Relaxed structures: RhCo6Pt

In RhCo6Pt, one Pt atom in 4 was replaced by Cu or Pd. All runs used one cell of 32 atoms, in which the atoms and the lattice relaxed.

RhCo6Pt (P4/mmm), spin-polarized, relaxed in PBEsol:
{"group": "P4/mmm", "cell": {"a": 3.595, "c": 7.155}, "sites": [["Co", "1a", 0, 0, 0], ["Co", "1b", 0, 0, 0.5], ["Co", "4i", 0, 0.5, 0.2473], ["Pt", "1d", 0.5, 0.5, 0.5], ["Rh", "1c", 0.5, 0.5, 0]]}

Cu substituting for Pt in RhCo6Pt (P4/mmm), 1 in 4, spin-polarized, relaxed in PBEsol:
{"group": "I4/mmm", "cell": {"a": 7.16, "c": 14.271}, "sites": [["Co", "8f", 0.25, 0.25, 0.25], ["Co", "8h", 0.2456, 0.2456, 0], ["Co", "16n", 0, 0.2463, 0.1243], ["Co", "16n", 0, 0.2499, 0.3738], ["Cu", "2a", 0, 0, 0], ["Pt", "2b", 0, 0, 0.5], ["Pt", "4c", 0, 0.5, 0], ["Rh", "4d", 0, 0.5, 0.25], ["Rh", "4e", 0, 0, 0.2497]]}

Cu substituting for Pt in RhCo6Pt (P4/mmm), 1 in 4, spin-polarized, relaxed in r2SCAN:
{"group": "I4/mmm", "cell": {"a": 7.275, "c": 14.401}, "sites": [["Co", "8f", 0.25, 0.25, 0.25], ["Co", "8h", 0.2458, 0.2458, 0], ["Co", "16n", 0, 0.247, 0.1246], ["Co", "16n", 0, 0.25, 0.3737], ["Cu", "2a", 0, 0, 0], ["Pt", "2b", 0, 0, 0.5], ["Pt", "4c", 0, 0.5, 0], ["Rh", "4d", 0, 0.5, 0.25], ["Rh", "4e", 0, 0, 0.2496]]}

Pd substituting for Pt in RhCo6Pt (P4/mmm), 1 in 4, spin-polarized, relaxed in PBEsol:
{"group": "I4/mmm", "cell": {"a": 7.187, "c": 14.309}, "sites": [["Co", "8f", 0.25, 0.25, 0.25], ["Co", "8h", 0.2496, 0.2496, 0], ["Co", "16n", 0, 0.2499, 0.1262], ["Co", "16n", 0, 0.2499, 0.3737], ["Pd", "2a", 0, 0, 0], ["Pt", "2b", 0, 0, 0.5], ["Pt", "4c", 0, 0.5, 0], ["Rh", "4d", 0, 0.5, 0.25], ["Rh", "4e", 0, 0, 0.2496]]}

Pd substituting for Pt in RhCo6Pt (P4/mmm), 1 in 4, spin-polarized, relaxed in r2SCAN:
{"group": "I4/mmm", "cell": {"a": 7.274, "c": 14.568}, "sites": [["Co", "8f", 0.25, 0.25, 0.25], ["Co", "8h", 0.2499, 0.2499, 0], ["Co", "16n", 0, 0.2497, 0.3731], ["Co", "16n", 0, 0.2503, 0.1267], ["Pd", "2a", 0, 0, 0], ["Pt", "2b", 0, 0, 0.5], ["Pt", "4c", 0, 0.5, 0], ["Rh", "4d", 0, 0.5, 0.25], ["Rh", "4e", 0, 0, 0.2494]]}
